Relaxed structures from a DFT study of one Ar atom in amorphous HfSiO4

They can include metastable forms, forms that only their symmetry keeps from distorting, and reference structures, such as a clean host or a free molecule. Many lattices were held, and may come from another functional. Learned potentials proposed many of the starting structures, and made any amorphous part.

A cell of the film (18 Hf, 72 O and 18 Si atoms), relaxed in r2SCAN+rVV10:
108
Lattice="11.9162 0.0882 -0.0475 0.099 10.9566 -0.0227 -0.0435 -0.0213 11.7069" pbc="T T T"
Hf 5.634 10.257 0.224
O 1.728 7.5 0.341
Hf 0.038 0.471 0.43
O 11.133 2.466 0.444
O 3.628 10.592 0.521
O 5.987 4.716 0.996
O 9.904 4.905 0.994
O 10.188 10.8 0.988
Hf 3.53 7.939 1.069
O 6.096 0.826 1.363
O 8.366 8.435 1.387
O 8.434 2.053 1.488
O 5.493 9.011 1.821
O 1.323 0.477 1.893
O 4.148 6.355 1.948
Si 2.906 10.79 1.981
Hf 10.132 3.337 2.194
Si 7.271 1.231 2.34
Si 5.524 5.568 2.295
O 2.764 9.189 2.509
Si 9.89 10.848 2.614
O 6.692 6.613 2.678
O 8.239 10.829 2.822
Hf 7.111 8.465 2.913
O 10.508 1.314 3.069
O 3.69 0.375 3.213
O 10.529 9.614 3.429
O 6.821 2.035 3.637
O 11.574 3.718 3.553
O 5.288 4.596 3.56
O 8.862 3.707 3.663
Hf 3.836 9.632 4.344
Si 7.839 2.884 4.586
O 5.732 9.137 4.581
Hf 11.649 1.981 4.81
O 8.046 8.339 4.803
O 0.763 8.631 4.781
O 9.806 6.396 4.899
Si 11.314 9.548 4.89
O 1.11 6.04 4.976
O 3.205 7.833 5.022
Si 5.672 4.848 5.115
Hf 11.331 5.185 5.184
O 11.486 0.097 5.334
O 8.714 1.741 5.397
O 1.586 1.9 5.437
O 6.069 6.371 5.383
Si 1.701 7.465 5.447
O 6.95 3.879 5.478
Si 9.229 7.655 5.711
O 3.151 10.623 5.857
O 10.366 8.775 5.969
O 10.88 3.307 6.06
O 4.411 4.519 6.06
Hf 6.426 8.076 6.203
Si 2.641 1.135 6.406
O 3.956 2.041 6.599
Si 8.704 1.263 6.959
O 11.169 5.59 7.11
O 8.294 7.44 7.078
O 1.558 7.547 7.08
O 7.508 0.245 7.237
Si 4.378 3.438 7.259
O 10.049 0.539 7.505
O 5.885 9.382 7.688
O 8.729 2.661 7.779
O 2.097 0.929 7.926
O 5.832 3.257 7.886
Hf 10.352 4.052 7.973
O 5.753 6.946 8.058
O 3.361 3.975 8.413
O 8.521 4.906 8.46
Si 1.933 7.629 8.612
O 11.727 2.803 8.677
O 0.104 10.13 8.67
Si 10.507 10.713 8.842
Hf 7.525 6.526 8.935
O 2.844 9.014 8.914
Hf 7.253 10.358 9.002
O 3.074 6.536 9.072
Hf 7.251 3.29 9.185
Hf 4.87 8.407 9.2
O 9.326 9.643 9.232
Hf 1.767 10.791 9.392
Si 3.041 4.967 9.638
O 0.689 7.588 9.618
O 7.654 1.299 9.667
O 7.199 8.327 9.882
O 5.378 10.353 9.911
O 10.73 4.71 10.127
O 6.506 5.184 10.074
O 10.432 0.699 10.255
O 1.633 4.565 10.279
Hf 0.28 3.192 10.487
O 1.221 1.334 10.738
O 5.873 2.883 10.726
O 8.787 6.402 10.743
O 8.664 3.463 10.847
O 4.073 4.943 10.874
Si 9.456 4.923 11.138
Si 5.562 4.38 11.171
Si 0.514 8.141 11.152
O 4.66 8.21 11.181
O 0.896 9.765 11.169
Hf 8.78 1.292 11.294
Hf 8.917 8.501 11.27
O 7.786 10.414 11.3
O 10.874 8.164 11.487
